Relaxed structures from a DFT study of the reaction O-H* + HfCp(NMe2)3 → O-Hf(C5H5)(NMe2)2* + HNMe2 (first ligand exchange) on α-cristobalite SiO2(101) with 4.9 single silanols per nm²

They can include metastable forms and reference structures, such as a clean host or a free molecule. Learned potentials proposed many of the starting structures, and made any amorphous part.

A slab (C11H39HfN3O64Si32), relaxed in r2SCAN+rVV10 with the first 40 atoms held:
150
Lattice="12.8567 0 0 -2.0524 12.6918 0 0 0 27.5" pbc="T T F"
H 7.08 2.814 6
H 3.353 5.987 6
H -0.375 9.16 6
H 8.755 12.333 6
H 1.73 0.184 6.474
H 10.859 3.357 6.474
H 7.132 6.53 6.474
H 3.405 9.703 6.474
O 5.86 1.102 7.332
O 2.133 4.275 7.332
O 11.262 7.448 7.332
O 7.535 10.621 7.332
Si 6.589 2.542 7.355
Si 2.862 5.715 7.355
Si -0.866 8.888 7.355
Si 8.264 12.061 7.355
Si 2.254 0.295 7.843
O 9.267 0.518 7.773
Si 11.383 3.467 7.843
O 5.539 3.691 7.773
Si 7.656 6.64 7.843
O 1.812 6.864 7.773
Si 3.929 9.813 7.843
O 10.941 10.037 7.773
O 0 2.816 7.898
O 9.129 5.989 7.898
O 5.402 9.162 7.898
O 1.675 12.335 7.898
Si 5.232 0.017 8.345
O 2.383 1.84 8.29
Si 1.505 3.19 8.345
O 11.512 5.013 8.29
Si 10.634 6.363 8.345
O 7.785 8.186 8.29
Si 6.907 9.536 8.345
O 4.058 11.358 8.29
O 7.806 2.577 8.414
O 4.078 5.75 8.414
O 0.351 8.923 8.414
O 9.481 12.096 8.414
Si 9.108 1.72 8.847
Si 10.774 11.238 8.849
O 10.407 2.679 8.863
Si 5.379 4.893 8.855
O 6.681 5.848 8.863
Si 1.65 8.066 8.857
O 2.953 9.02 8.864
O -0.773 12.187 8.866
O 5.245 0.624 9.844
O 1.529 3.824 9.826
O 10.655 7.006 9.824
O 6.944 10.175 9.82
O 8.936 1.131 10.338
O 10.518 10.677 10.34
O 5.203 4.325 10.359
O 1.457 7.514 10.364
O 0.101 2.123 11.235
O 9.193 5.348 11.239
O 5.482 8.512 11.233
Si 4.606 0.385 11.307
Si 0.866 3.552 11.267
Si 9.989 6.758 11.267
Si 6.267 9.93 11.257
O 1.726 11.682 11.299
O -0.164 4.748 11.611
O 8.976 7.963 11.616
O 5.25 11.142 11.567
O 3.612 1.611 11.657
Si 9.416 1.356 11.866
Si 5.679 4.541 11.895
Si 1.927 7.696 11.907
Si 11.042 10.839 11.86
O -0.353 10.178 11.983
O 10.883 0.733 12.128
O 3.408 7.099 12.125
O 9.539 2.926 12.218
O 7.146 3.921 12.155
O 5.79 6.107 12.271
O 2.018 9.251 12.342
O -1.649 12.395 12.284
O 5.767 0.365 12.433
Si 12.433 1.091 12.377
O 2.022 3.565 12.394
Si 8.698 4.294 12.373
O 11.155 6.758 12.388
Si 4.951 7.483 12.374
O 7.423 9.952 12.385
Si 1.153 10.611 12.378
Si -0.389 5.883 12.747
O 8.347 0.604 12.809
Si 3.368 2.755 12.782
O 4.627 3.765 12.848
O 0.89 6.866 12.834
Si 8.734 9.087 12.759
O 10.012 10.075 12.845
Si 5.077 12.234 12.755
O -0.204 1.781 13.839
O 8.938 4.948 13.847
O 5.139 8.182 13.833
O 1.267 11.221 13.88
H 0.891 12.093 14.037
H 0.694 1.756 14.195
O 3.024 2.075 14.218
H 9.851 4.918 14.168
O -0.758 5.171 14.166
H 6.044 8.225 14.173
O 8.37 8.377 14.178
H 4.741 10.579 14.239
O 5.009 11.503 14.192
H -0.361 4.312 14.349
H 8.759 7.516 14.363
H 6.66 2.078 14.566
H 7.94 12.174 14.643
H 9.79 1.944 14.744
H 3.757 1.864 14.825
H 2.994 12.685 15.093
C 6.138 1.894 15.495
C 7.828 12.161 15.737
C 5.263 0.808 15.766
C 9.673 1.847 15.834
H 7.367 11.212 16.012
N 9.075 0.582 16.201
H 9.065 2.689 16.179
H 3.154 10.856 16.243
H 8.839 12.195 16.171
H 10.677 1.962 16.27
H 4.262 9.479 16.31
C 6.222 2.681 16.664
H 6.808 3.58 16.784
C 3.829 10.306 16.896
C 4.804 0.939 17.104
Hf 7.33 0.454 17.233
N 4.858 11.159 17.448
H 4.144 0.253 17.615
C 5.398 2.092 17.656
H 3.226 9.839 17.691
H 6.217 9.563 17.758
C 5.728 10.377 18.315
H 9.969 1.505 18.632
H 5.264 2.459 18.662
H 6.509 11.002 18.752
N 8.022 0.896 19.101
H 5.163 9.913 19.138
C 9.31 1.419 19.495
H 6.193 0.293 19.949
H 9.225 2.413 19.964
C 7.148 0.738 20.243
H 9.799 0.763 20.232
H 6.935 1.696 20.744
H 7.595 0.071 20.997

A slab (C11H39HfN3O64Si32), relaxed in r2SCAN+rVV10 with the first 40 atoms held:
150
Lattice="12.8567 0 0 -2.0524 12.6918 0 0 0 27.5" pbc="T T F"
H 7.08 2.814 6
H 3.353 5.987 6
H -0.375 9.16 6
H 8.755 12.333 6
H 1.73 0.184 6.474
H 10.859 3.357 6.474
H 7.132 6.53 6.474
H 3.405 9.703 6.474
O 5.86 1.102 7.332
O 2.133 4.275 7.332
O 11.262 7.448 7.332
O 7.535 10.621 7.332
Si 6.589 2.542 7.355
Si 2.862 5.715 7.355
Si -0.866 8.888 7.355
Si 8.264 12.061 7.355
Si 2.254 0.295 7.843
O 9.267 0.518 7.773
Si 11.383 3.467 7.843
O 5.539 3.691 7.773
Si 7.656 6.64 7.843
O 1.812 6.864 7.773
Si 3.929 9.813 7.843
O 10.941 10.037 7.773
O 0 2.816 7.898
O 9.129 5.989 7.898
O 5.402 9.162 7.898
O 1.675 12.335 7.898
Si 5.232 0.017 8.345
O 2.383 1.84 8.29
Si 1.505 3.19 8.345
O 11.512 5.013 8.29
Si 10.634 6.363 8.345
O 7.785 8.186 8.29
Si 6.907 9.536 8.345
O 4.058 11.358 8.29
O 7.806 2.577 8.414
O 4.078 5.75 8.414
O 0.351 8.923 8.414
O 9.481 12.096 8.414
Si 9.109 1.721 8.848
Si 10.774 11.237 8.848
O 10.407 2.68 8.862
Si 5.379 4.893 8.855
O 6.68 5.849 8.862
Si 1.65 8.065 8.854
O 2.951 9.022 8.864
O -0.773 12.186 8.866
O 5.218 0.622 9.849
O 1.529 3.84 9.817
O 10.663 7.009 9.821
O 6.945 10.181 9.819
O 8.947 1.139 10.344
O 10.523 10.657 10.333
O 5.207 4.325 10.359
O 1.463 7.489 10.353
O 0.139 2.129 11.236
O 9.208 5.346 11.232
O 5.473 8.525 11.222
Si 4.608 0.415 11.333
Si 0.877 3.571 11.261
Si 9.997 6.759 11.263
Si 6.27 9.936 11.257
O 1.74 11.707 11.368
O -0.175 4.751 11.601
O 8.977 7.959 11.608
O 5.261 11.149 11.582
O 3.624 1.641 11.703
Si 9.441 1.364 11.87
Si 5.693 4.551 11.89
Si 1.938 7.677 11.89
Si 11.048 10.829 11.852
O -0.349 10.155 11.984
O 10.912 0.753 12.126
O 7.159 3.925 12.146
O 3.421 7.087 12.122
O 9.553 2.933 12.231
O 5.819 6.121 12.249
O -1.641 12.384 12.25
O 2.025 9.236 12.307
O 5.803 0.413 12.423
Si 12.469 1.091 12.373
O 2.042 3.631 12.374
Si 8.709 4.299 12.37
O 11.161 6.765 12.388
Si 4.964 7.485 12.361
O 7.427 9.944 12.386
Si 1.154 10.594 12.381
Si -0.386 5.883 12.741
O 8.384 0.599 12.813
Si 3.366 2.807 12.806
O 0.899 6.862 12.829
Si 8.739 9.079 12.755
O 10.018 10.067 12.843
Si 5.092 12.257 12.755
O 4.643 3.799 12.859
O -0.143 1.761 13.837
O 8.944 4.969 13.84
O 5.165 8.183 13.822
O 1.238 11.255 13.865
H 0.765 1.733 14.173
H 9.854 4.927 14.168
O -0.75 5.177 14.165
H 6.068 8.183 14.171
O 8.386 8.359 14.173
O 4.965 11.537 14.197
O 2.97 2.219 14.26
H 8.74 7.476 14.325
H 4.879 10.579 14.251
H -0.328 4.335 14.365
H 0.984 10.709 14.612
H 8.028 11.892 14.552
H 9.964 1.638 14.736
H 6.642 2.054 14.662
H 3.657 1.833 14.828
H 4.85 0.068 14.962
C 6.158 1.765 15.584
C 7.838 11.845 15.635
C 5.194 0.735 15.739
C 9.724 1.524 15.803
H 3.762 9.177 15.844
H 7.349 10.89 15.844
H 2.932 10.739 15.87
N 9.07 0.266 16.074
H 9.098 2.368 16.099
H 8.817 11.842 16.14
H 10.68 1.61 16.344
C 3.494 10.034 16.483
C 6.386 2.336 16.855
Hf 5.237 12.647 17.012
C 4.831 0.679 17.11
H 7.067 3.145 17.077
N 4.662 10.666 17.056
H 5.771 8.866 17.179
H 2.821 9.641 17.264
H 2.079 12.676 17.552
C 5.569 1.665 17.797
C 5.42 9.69 17.82
H 6.292 10.152 18.285
H 9.975 0.686 18.528
H 4.81 9.236 18.618
N 8.032 0.015 18.91
H 5.53 1.868 18.856
C 9.324 0.463 19.373
H 4.15 12 19.67
H 9.248 1.367 19.999
C 5.115 12.374 20.022
H 7.762 12.385 19.989
H 5.56 11.587 20.65
H 6.978 0.548 20.677

A slab (C11H39HfN3O64Si32), relaxed in r2SCAN+rVV10 with the first 40 atoms held:
150
Lattice="12.8567 0 0 -2.0524 12.6918 0 0 0 27.5" pbc="T T F"
H 7.08 2.814 6
H 3.353 5.987 6
H -0.375 9.16 6
H 8.755 12.333 6
H 1.73 0.184 6.474
H 10.859 3.357 6.474
H 7.132 6.53 6.474
H 3.405 9.703 6.474
O 5.86 1.102 7.332
O 2.133 4.275 7.332
O 11.262 7.448 7.332
O 7.535 10.621 7.332
Si 6.589 2.542 7.355
Si 2.862 5.715 7.355
Si -0.866 8.888 7.355
Si 8.264 12.061 7.355
Si 2.254 0.295 7.843
O 9.267 0.518 7.773
Si 11.383 3.467 7.843
O 5.539 3.691 7.773
Si 7.656 6.64 7.843
O 1.812 6.864 7.773
Si 3.929 9.813 7.843
O 10.941 10.037 7.773
O 0 2.816 7.898
O 9.129 5.989 7.898
O 5.402 9.162 7.898
O 1.675 12.335 7.898
Si 5.232 0.017 8.345
O 2.383 1.84 8.29
Si 1.505 3.19 8.345
O 11.512 5.013 8.29
Si 10.634 6.363 8.345
O 7.785 8.186 8.29
Si 6.907 9.536 8.345
O 4.058 11.358 8.29
O 7.806 2.577 8.414
O 4.078 5.75 8.414
O 0.351 8.923 8.414
O 9.481 12.096 8.414
Si 9.104 1.721 8.843
Si 10.772 11.238 8.85
O 10.409 2.673 8.865
Si 5.379 4.892 8.85
O 6.682 5.847 8.863
Si 1.652 8.068 8.856
O 2.955 9.022 8.863
O -0.774 12.185 8.867
O 5.251 0.627 9.844
O 1.537 3.797 9.84
O 10.676 6.986 9.834
O 6.951 10.186 9.816
O 8.883 1.141 10.329
O 5.194 4.314 10.347
O 10.504 10.672 10.338
O 1.482 7.52 10.37
O 9.278 5.257 11.228
O 5.552 8.457 11.195
Si 4.631 0.371 11.313
O 0.149 2.096 11.3
Si 0.923 3.517 11.302
Si 10.039 6.685 11.281
Si 6.306 9.889 11.258
O 1.765 11.662 11.288
O -0.117 4.71 11.649
O 5.262 11.06 11.623
O 3.636 1.583 11.694
O 8.999 7.858 11.656
Si 9.435 1.29 11.838
Si 5.721 4.504 11.866
Si 1.984 7.708 11.901
O -0.329 10.147 11.909
Si 11.055 10.797 11.851
O 10.901 0.634 11.96
O 7.19 3.862 12.057
O 3.464 7.105 12.113
O 9.584 2.847 12.269
Si 8.732 4.216 12.347
O 5.846 6.065 12.258
O -1.652 12.338 12.328
O 5.809 0.346 12.424
Si 12.416 1.028 12.376
O 2.089 3.552 12.416
O 11.202 6.675 12.408
Si 5.02 7.448 12.353
O 2.051 9.257 12.356
O 7.478 9.9 12.369
Si 1.157 10.601 12.356
O 8.398 0.524 12.802
Si 3.426 2.733 12.824
O 4.698 3.735 12.845
Si -0.301 5.866 12.764
O 0.959 6.871 12.84
Si 8.769 9.017 12.766
O 10.063 9.983 12.838
Si 5.096 12.193 12.769
O 8.897 4.896 13.824
O 5.234 8.156 13.802
O 12.545 1.603 13.881
O 1.188 11.228 13.853
H 0.681 12.032 14.012
H 12.423 2.541 14.053
O -0.535 5.138 14.21
H 6.136 8.17 14.153
O 8.39 8.335 14.197
O 4.965 11.514 14.23
O 3.16 2.101 14.282
H 9.736 4.742 14.271
H 8.737 7.453 14.367
H 4.908 10.558 14.354
H 8.106 11.835 14.501
H 9.904 1.575 14.753
H 3.902 1.898 14.87
H 6.56 1.91 14.887
H 0.094 5.329 14.909
H 2.744 12.576 15.079
C 7.916 11.757 15.583
H 3.601 8.836 15.659
C 9.671 1.416 15.816
C 6.127 1.522 15.8
H 2.859 10.433 15.79
H 7.48 10.769 15.767
C 5.181 0.47 15.899
N 9.086 0.119 16.044
H 8.998 2.213 16.136
H 8.892 11.79 16.091
C 3.454 9.696 16.329
H 10.621 1.534 16.362
H 5.728 8.385 16.71
N 4.721 10.247 16.778
Hf 5.279 12.246 16.92
C 6.44 1.945 17.113
H 2.849 9.334 17.178
C 4.914 0.248 17.273
H 7.133 2.727 17.385
C 5.502 9.201 17.414
H 2.198 12.188 17.673
H 6.446 9.593 17.797
C 5.694 1.158 18.02
H 4.961 8.745 18.26
H 10.006 0.248 18.479
N 6.087 12.05 18.786
H 5.727 1.233 19.096
C 7.335 12.568 19.295
H 4.335 11.111 19.474
H 7.901 11.789 19.83
C 5.275 11.517 19.859
H 9.232 0.7 20.013
H 5.793 10.701 20.387
H 5.029 12.282 20.614

A slab (C11H39HfN3O64Si32), relaxed in r2SCAN+rVV10 with the first 40 atoms held:
150
Lattice="12.8567 0 0 -2.0524 12.6918 0 0 0 27.5" pbc="T T F"
H 7.08 2.814 6
H 3.353 5.987 6
H -0.375 9.16 6
H 8.755 12.333 6
H 1.73 0.184 6.474
H 10.859 3.357 6.474
H 7.132 6.53 6.474
H 3.405 9.703 6.474
O 5.86 1.102 7.332
O 2.133 4.275 7.332
O 11.262 7.448 7.332
O 7.535 10.621 7.332
Si 6.589 2.542 7.355
Si 2.862 5.715 7.355
Si -0.866 8.888 7.355
Si 8.264 12.061 7.355
Si 2.254 0.294 7.843
O 9.266 0.518 7.774
Si 11.383 3.467 7.843
O 5.539 3.691 7.774
Si 7.656 6.64 7.843
O 1.812 6.864 7.774
Si 3.929 9.813 7.843
O 10.942 10.037 7.774
O 0 2.816 7.898
O 9.129 5.989 7.898
O 5.402 9.162 7.898
O 1.675 12.335 7.898
Si 5.232 0.017 8.345
O 2.383 1.84 8.29
Si 1.505 3.19 8.345
O 11.512 5.013 8.29
Si 10.634 6.363 8.345
O 7.785 8.186 8.29
Si 6.907 9.536 8.345
O 4.058 11.358 8.29
O 7.806 2.577 8.414
O 4.078 5.75 8.414
O 0.351 8.923 8.414
O 9.48 12.096 8.414
Si 9.102 1.719 8.848
Si 5.381 4.894 8.847
O 10.409 2.669 8.865
O 6.68 5.852 8.862
Si 1.648 8.063 8.85
O 2.952 9.018 8.866
Si 10.778 11.24 8.852
O -0.772 12.19 8.866
O 5.242 0.629 9.84
O 1.559 3.808 9.835
O 10.683 7.013 9.819
O 6.927 10.17 9.831
O 8.866 1.153 10.34
O 5.219 4.313 10.343
O 1.436 7.459 10.333
O 10.557 10.693 10.357
O 0.154 2.096 11.237
O 9.284 5.295 11.208
Si 4.633 0.394 11.316
Si 0.917 3.523 11.283
Si 10.042 6.724 11.264
O 5.486 8.524 11.272
Si 6.289 9.929 11.292
O 1.805 11.666 11.342
O -0.139 4.701 11.616
O 9.003 7.903 11.628
O 3.629 1.609 11.673
O 5.293 11.142 11.662
Si 9.429 1.329 11.846
O 10.894 0.666 11.946
Si 5.733 4.542 11.86
Si 1.952 7.631 11.857
Si 11.081 10.841 11.88
O 3.431 7.012 12.033
O -0.306 10.201 12.023
O 7.202 3.915 12.099
O 9.585 2.888 12.25
O 5.853 6.108 12.228
Si 12.403 1.078 12.341
Si 8.752 4.267 12.348
O 2.049 9.187 12.263
O 5.823 0.434 12.41
O 2.064 3.557 12.423
O 11.21 6.733 12.385
Si 4.95 7.444 12.357
O 7.471 9.901 12.399
Si 1.227 10.577 12.397
O -1.667 12.386 12.363
Si -0.347 5.838 12.747
Si 3.427 2.768 12.79
O 4.686 3.781 12.821
O 0.941 6.812 12.824
Si 8.784 9.035 12.765
O 10.059 10.032 12.845
Si 5.095 12.28 12.804
O 8.426 0.572 12.857
O 12.481 1.869 13.763
O 8.969 4.967 13.809
O 5.016 8.063 13.856
O 1.41 11.191 13.873
H 9.875 4.936 14.147
O -0.698 5.122 14.17
H 5.879 8.324 14.196
O 8.512 8.329 14.206
O 3.217 2.15 14.277
H -0.388 4.212 14.269
H 8.684 7.382 14.26
O 4.928 11.639 14.283
H -0.073 8.551 14.378
H 4.132 11.114 14.419
H -0.1 1.365 14.541
H 3.977 1.709 14.664
H 1.062 10.669 14.677
H 1.809 0.215 14.774
H 10.676 11.055 15.029
H 2.346 8.776 15.066
C -0.277 8.752 15.438
H -1.301 9.118 15.514
C 1.18 0.066 15.64
C -1.88 11.765 15.785
H 2.191 12.489 15.815
H -0.227 7.788 15.962
N 0.679 9.708 16.001
C 2.006 9.092 16.062
H 2.736 9.796 16.464
H 2.008 8.196 16.698
C 1.239 0.808 16.848
H 3.653 12.323 16.78
C 2.615 12.681 16.807
H 4.704 1.08 16.968
H 1.907 1.633 17.046
C 10.436 11.88 17.081
Hf 0.053 11.207 17.338
H 9.657 11.259 17.496
C 0.294 0.254 17.742
N 1.846 12.009 17.839
H 1.314 9.252 18.726
H 0.11 0.587 18.752
N -0.505 10.286 19.052
C 2.436 12.199 19.146
H 3.458 11.794 19.185
H 4.555 0.574 19.408
H 0.002 8.244 19.356
C 0.452 9.245 19.403
H 10.538 11.086 19.734
H 1.84 11.701 19.911
H 10.715 9.342 19.993
C -1.606 10.303 19.985
H 0.842 9.39 20.421
H -1.253 10.482 21.011

A slab (H16O64Si32), relaxed in r2SCAN+rVV10 with the first 40 atoms held:
112
Lattice="12.8567 0 0 -2.0524 12.6918 0 0 0 27.5" pbc="T T F"
H 7.08 2.814 6
H 3.353 5.987 6
H -0.375 9.16 6
H 8.755 12.333 6
H 1.73 0.184 6.474
H 10.859 3.357 6.474
H 7.132 6.53 6.474
H 3.405 9.703 6.474
O 5.86 1.102 7.332
O 2.133 4.275 7.332
O 11.262 7.448 7.332
O 7.535 10.621 7.332
Si 6.589 2.542 7.355
Si 2.862 5.715 7.355
Si -0.866 8.888 7.355
Si 8.264 12.061 7.355
Si 2.254 0.294 7.843
O 9.266 0.518 7.774
Si 11.383 3.467 7.843
O 5.539 3.691 7.774
Si 7.656 6.64 7.843
O 1.812 6.864 7.774
Si 3.929 9.813 7.843
O 10.942 10.037 7.774
O 0 2.816 7.898
O 9.129 5.989 7.898
O 5.402 9.162 7.898
O 1.675 12.335 7.898
Si 5.232 0.017 8.345
O 2.383 1.84 8.29
Si 1.505 3.19 8.345
O 11.512 5.013 8.29
Si 10.634 6.363 8.345
O 7.785 8.186 8.29
Si 6.907 9.536 8.345
O 4.058 11.358 8.29
O 7.806 2.577 8.414
O 4.078 5.75 8.414
O 0.351 8.923 8.414
O 9.48 12.096 8.414
Si 9.108 1.72 8.85
Si 10.777 11.239 8.845
O 10.408 2.676 8.864
Si 5.377 4.893 8.856
O 6.68 5.847 8.864
Si 1.647 8.065 8.852
O 2.953 9.018 8.866
O -0.772 12.189 8.865
O 5.269 0.623 9.843
O 1.546 3.841 9.818
O 10.643 7.006 9.825
O 6.938 10.16 9.831
O 8.939 1.134 10.346
O 10.548 10.663 10.333
O 5.183 4.33 10.359
O 1.424 7.507 10.352
O 0.142 2.13 11.211
Si 4.643 0.37 11.305
Si 0.894 3.562 11.261
O 9.217 5.35 11.271
Si 10.003 6.764 11.285
O 5.488 8.509 11.277
Si 6.297 9.912 11.285
O 1.799 11.648 11.302
O 3.626 1.575 11.648
O -0.148 4.739 11.617
O 5.28 11.125 11.618
O 8.995 7.969 11.652
Si 11.088 10.848 11.844
Si 9.453 1.363 11.865
Si 5.681 4.515 11.892
Si 1.937 7.654 11.879
O 3.415 7.033 12.025
O -0.309 10.172 11.981
O 10.923 0.742 12.103
O 7.153 3.889 12.09
O 9.557 2.927 12.23
O -1.601 12.408 12.234
Si 12.476 1.095 12.349
O 5.787 6.073 12.309
O 2.051 9.205 12.342
O 5.807 0.373 12.43
O 2.06 3.579 12.382
Si 8.69 4.284 12.378
O 11.193 6.763 12.38
Si 4.939 7.443 12.374
O 7.456 9.926 12.408
Si 1.205 10.581 12.359
O 8.414 0.585 12.833
Si 3.376 2.722 12.764
O 4.647 3.715 12.847
Si -0.372 5.873 12.755
O 0.919 6.846 12.841
Si 8.798 9.102 12.8
O 10.06 10.11 12.84
Si 5.114 12.253 12.765
O -0.162 1.778 13.814
O 1.32 11.317 13.812
O 8.826 4.903 13.869
O 5.139 8.049 13.868
H 4.936 8.978 14.024
H 0.748 1.764 14.145
O 3.008 2.024 14.19
H 9.715 5.083 14.197
O -0.722 5.166 14.177
O 4.974 11.485 14.197
H -0.42 4.26 14.307
O 8.676 8.473 14.282
H 3.433 1.181 14.382
H 7.949 7.866 14.447
H 1.206 10.775 14.595
H 5.555 11.777 14.902

A slab (H16O64Si32), relaxed in r2SCAN+rVV10 with the first 40 atoms held:
112
Lattice="12.8567 0 0 -2.0524 12.6918 0 0 0 27.5" pbc="T T F"
H 7.08 2.814 6
H 3.353 5.987 6
H -0.375 9.16 6
H 8.755 12.333 6
H 1.73 0.184 6.474
H 10.859 3.357 6.474
H 7.132 6.53 6.474
H 3.405 9.703 6.474
O 5.86 1.102 7.332
O 2.133 4.275 7.332
O 11.262 7.448 7.332
O 7.535 10.621 7.332
Si 6.589 2.542 7.355
Si 2.862 5.715 7.355
Si -0.866 8.888 7.355
Si 8.264 12.061 7.355
Si 2.254 0.294 7.843
O 9.266 0.518 7.774
Si 11.383 3.467 7.843
O 5.539 3.691 7.774
Si 7.656 6.64 7.843
O 1.812 6.864 7.774
Si 3.929 9.813 7.843
O 10.942 10.037 7.774
O 0 2.816 7.898
O 9.129 5.989 7.898
O 5.402 9.162 7.898
O 1.675 12.335 7.898
Si 5.232 0.017 8.345
O 2.383 1.84 8.29
Si 1.505 3.19 8.345
O 11.512 5.013 8.29
Si 10.634 6.363 8.345
O 7.785 8.186 8.29
Si 6.907 9.536 8.345
O 4.058 11.358 8.29
O 7.806 2.577 8.414
O 4.078 5.75 8.414
O 0.351 8.923 8.414
O 9.48 12.096 8.414
Si 10.775 11.237 8.849
Si 9.107 1.72 8.853
O 10.408 2.676 8.863
Si 5.378 4.893 8.854
O 6.68 5.848 8.863
Si 1.65 8.066 8.855
O 2.953 9.02 8.865
O -0.774 12.187 8.866
O 5.256 0.623 9.841
O 1.534 3.826 9.826
O 10.669 7.009 9.82
O 6.927 10.18 9.822
O 10.527 10.662 10.337
O 8.929 1.153 10.353
O 5.191 4.328 10.357
O 1.454 7.512 10.362
O 0.12 2.124 11.237
O 9.21 5.328 11.209
O 5.47 8.517 11.233
Si 4.616 0.395 11.303
Si 0.875 3.557 11.268
Si 9.992 6.745 11.254
Si 6.261 9.932 11.266
O 1.742 11.688 11.307
O 3.613 1.621 11.624
O -0.163 4.748 11.607
O 8.967 7.942 11.592
O 5.25 11.138 11.614
Si 9.409 1.365 11.887
Si 5.67 4.541 11.891
Si 1.92 7.692 11.903
Si 11.037 10.832 11.861
O -0.351 10.18 12.005
O 10.882 0.752 12.127
O 7.144 3.932 12.131
O 3.401 7.1 12.131
O 9.528 2.931 12.267
O 5.781 6.107 12.272
O 2.009 9.247 12.344
O -1.671 12.388 12.271
O 5.773 0.4 12.429
Si 12.435 1.094 12.374
O 2.034 3.593 12.396
Si 8.691 4.306 12.363
O 11.15 6.752 12.385
Si 4.946 7.484 12.373
O 7.428 9.933 12.385
Si 1.158 10.62 12.37
Si -0.393 5.879 12.745
Si 8.735 9.056 12.747
O 8.356 0.596 12.831
Si 3.365 2.748 12.76
O 4.624 3.758 12.845
O 0.881 6.871 12.836
O 10.013 10.046 12.838
Si 5.063 12.251 12.787
O -0.188 1.78 13.835
O 8.916 5.021 13.814
O 5.144 8.183 13.833
O 1.273 11.362 13.817
H 0.716 1.736 14.175
O 3.019 2.039 14.185
H 9.814 4.962 14.168
O -0.749 5.166 14.166
H 6.047 8.186 14.18
O 8.389 8.319 14.156
O 4.919 11.543 14.231
H -0.38 4.291 14.328
H 8.694 7.411 14.265
H 4.836 10.584 14.252
H 3.483 1.22 14.39
H 1.171 10.83 14.608

A slab (C9H32HfN2O64Si32), relaxed in r2SCAN+rVV10 with the first 40 atoms held:
140
Lattice="12.8567 0 0 -2.0524 12.6918 0 0 0 27.5" pbc="T T F"
H 7.08 2.814 6
H 3.353 5.987 6
H -0.375 9.16 6
H 8.755 12.333 6
H 1.73 0.184 6.474
H 10.859 3.357 6.474
H 7.132 6.53 6.474
H 3.405 9.703 6.474
O 5.86 1.102 7.332
O 2.133 4.275 7.332
O 11.262 7.448 7.332
O 7.535 10.621 7.332
Si 6.589 2.542 7.355
Si 2.862 5.715 7.355
Si -0.866 8.888 7.355
Si 8.264 12.061 7.355
Si 2.254 0.295 7.843
O 9.267 0.518 7.773
Si 11.383 3.467 7.843
O 5.539 3.691 7.773
Si 7.656 6.64 7.843
O 1.812 6.864 7.773
Si 3.929 9.813 7.843
O 10.941 10.037 7.773
O 0 2.816 7.898
O 9.129 5.989 7.898
O 5.402 9.162 7.898
O 1.675 12.335 7.898
Si 5.232 0.017 8.345
O 2.383 1.84 8.29
Si 1.505 3.19 8.345
O 11.512 5.013 8.29
Si 10.634 6.363 8.345
O 7.785 8.186 8.29
Si 6.907 9.536 8.345
O 4.058 11.358 8.29
O 7.806 2.577 8.414
O 4.078 5.75 8.414
O 0.351 8.923 8.414
O 9.481 12.096 8.414
Si 10.777 11.238 8.847
Si 9.109 1.721 8.852
O 10.408 2.68 8.862
Si 5.376 4.888 8.855
O 6.679 5.845 8.865
Si 1.651 8.066 8.855
O 2.954 9.02 8.863
O -0.775 12.191 8.866
O 5.238 0.647 9.839
O 1.51 3.865 9.8
O 10.67 7.006 9.823
O 6.926 10.169 9.827
O 5.182 4.286 10.345
O 10.543 10.659 10.336
O 8.956 1.152 10.355
O 1.469 7.507 10.363
O 0.128 2.162 11.243
Si 0.866 3.605 11.245
O 9.195 5.35 11.222
O 1.74 11.682 11.247
Si 4.598 0.396 11.303
Si 9.989 6.762 11.257
O 5.478 8.523 11.27
Si 6.266 9.939 11.278
O -0.179 4.786 11.598
O 8.976 7.971 11.588
O 5.264 11.156 11.608
O 3.591 1.604 11.688
Si 9.427 1.375 11.889
Si 5.666 4.507 11.876
Si 1.934 7.713 11.903
Si 11.057 10.85 11.855
O -0.337 10.204 12.036
O 7.144 3.906 12.122
O 10.903 0.782 12.167
O 5.78 6.078 12.208
O 3.404 7.101 12.16
O -1.658 12.411 12.249
O 9.537 2.945 12.259
O 2.062 3.68 12.319
O 2.03 9.27 12.316
O 5.76 0.371 12.432
Si 12.462 1.124 12.382
Si 8.683 4.308 12.359
O 11.139 6.773 12.398
Si 4.961 7.457 12.382
O 7.44 9.953 12.391
Si 1.183 10.652 12.371
Si -0.392 5.912 12.743
Si 8.751 9.083 12.746
O 8.368 0.603 12.824
Si 3.328 2.78 12.775
O 0.876 6.911 12.838
O 10.025 10.08 12.841
Si 5.073 12.257 12.786
O 4.639 3.731 12.862
O -0.108 1.787 13.845
O 8.893 5.01 13.821
O 1.335 11.353 13.805
O 5.196 8.056 13.87
H 0.837 1.873 14.071
H 6.104 8.266 14.124
O 2.804 2.207 14.192
H 9.797 4.972 14.163
O -0.727 5.191 14.168
H 8.685 7.416 14.238
O 8.432 8.344 14.162
O 5.025 11.58 14.248
H -0.36 4.311 14.309
H 4.241 11.143 14.625
H 3.289 1.629 14.846
H -1.713 11.369 14.808
H 2.169 8.942 15.11
H 5.789 0.492 15.153
H 5.391 2.207 15.305
H 3.84 8.713 15.592
H -0.509 9.138 15.678
C -1.166 11.265 15.733
C 5.366 1.238 15.823
Hf 1.339 11.65 15.751
C 2.879 9.116 15.925
N 4 0.887 16.229
C -0.53 10.088 16.194
N 2.977 10.54 16.235
H 0.751 0.606 16.599
H 6.028 1.313 16.694
C -0.942 12.283 16.681
H 3.612 2.886 16.789
H 2.544 8.537 16.798
H 4.935 10.481 17.019
C 3.531 1.871 17.198
C 3.921 10.781 17.311
C 0.074 10.377 17.446
H 2.492 1.701 17.468
H 3.948 11.841 17.57
C -0.176 11.737 17.743
H 4.138 1.838 18.113
H 0.633 9.684 18.056
H 3.654 10.213 18.215
H 0.165 12.264 18.621
